Relaxed structures: ZnSe/Hg0.4375Zn0.5625S on GaAs(001)

Each layer is strained to the substrate's lattice, and an alloy is one quasirandom cell.

A superlattice of the two layers (Hg10S24Se24Zn38), relaxed in r2SCAN:
96
Lattice="7.9917 0 0 0 7.9917 0 0 0 33.5201" pbc="T T T"
Zn 4.013 4.019 0.73
Zn 7.967 4.019 0.666
Zn 4.013 7.967 0.736
Zn 7.968 7.966 0.67
Se 1.979 3.994 2.086
Se 6.008 4.017 2.133
Se 1.978 7.987 2.091
Se 6.009 7.969 2.138
Zn 1.989 1.997 3.504
Zn 6.005 2 3.517
Zn 1.988 5.988 3.508
Zn 6.005 5.991 3.565
Se 0.007 1.996 4.934
Se 3.994 1.997 4.919
Se 3.983 5.991 4.936
Se 0.016 5.991 4.952
Zn 3.998 0.003 6.346
Zn 3.998 3.989 6.345
Zn 0.013 0.004 6.352
Zn 0.013 3.989 6.352
Se 2.003 0 7.764
Se 2.003 3.994 7.763
Se 6.003 3.995 7.753
Se 6.003 7.99 7.755
Zn 1.995 1.998 9.172
Zn 6.016 1.998 9.165
Zn 1.995 5.992 9.175
Zn 6.014 5.991 9.17
Se 0.01 2.001 10.6
Se 4.006 1.999 10.555
Se 0.009 5.991 10.61
Se 4.006 5.991 10.565
Zn 0.016 0.006 12.022
Zn 4.008 0.006 11.959
Zn 0.016 3.99 12.035
Zn 4.006 3.989 11.967
Se 2.042 0.008 13.408
Se 5.976 0.013 13.397
Se 2.044 3.988 13.422
Se 5.974 3.984 13.409
Zn 2.076 1.99 14.85
Zn 5.943 1.992 14.842
Zn 2.082 6.003 14.82
Zn 5.954 6 14.792
Se 0.009 1.993 16.134
Se 0.008 5.997 16.085
Se 4.034 6.008 16.314
Se 4.011 1.983 16.365
Zn 4.013 4.018 17.752
Hg 7.939 4.016 17.819
Zn 4.018 7.968 17.812
Hg 7.938 7.969 17.827
S 2.133 4.109 19.122
S 5.829 3.992 19.228
S 2.118 7.871 19.171
S 5.855 0.004 19.282
Zn 5.916 2.022 20.523
Zn 2.061 5.968 20.512
Zn 5.92 5.97 20.511
Hg 2.039 2.009 20.572
S 7.98 5.869 21.678
S 7.828 2.121 21.852
S 3.993 5.994 21.866
S 4.138 1.997 22.021
Zn 4.015 4.037 23.184
Zn 7.936 4.052 23.166
Zn 4.02 7.949 23.185
Hg 7.922 7.926 23.2
S 1.987 4.013 24.364
S 2.118 0.003 24.495
S 5.964 4.154 24.507
S 5.824 7.863 24.648
Hg 2.119 2.059 26
Hg 5.929 2.063 25.953
Hg 2.109 5.961 26.045
Zn 5.917 5.968 25.993
S 7.859 5.977 27.254
S 0.01 2.004 27.419
S 4.155 5.966 27.561
S 4.019 2.013 27.708
Zn 4.031 4.028 28.926
Hg 7.904 4.045 28.919
Hg 7.904 7.932 28.885
Zn 4.031 7.953 28.885
S 2.101 4.145 30.226
S 2.104 7.83 30.198
S 5.854 3.999 30.405
S 5.851 7.98 30.377
Hg 2.023 1.981 31.568
Zn 5.943 1.984 31.64
Zn 2.034 5.994 31.632
Zn 5.95 5.997 31.66
S 0 5.995 32.868
S 7.87 1.994 32.962
S 3.984 5.996 32.966
S 4.099 1.994 33.057
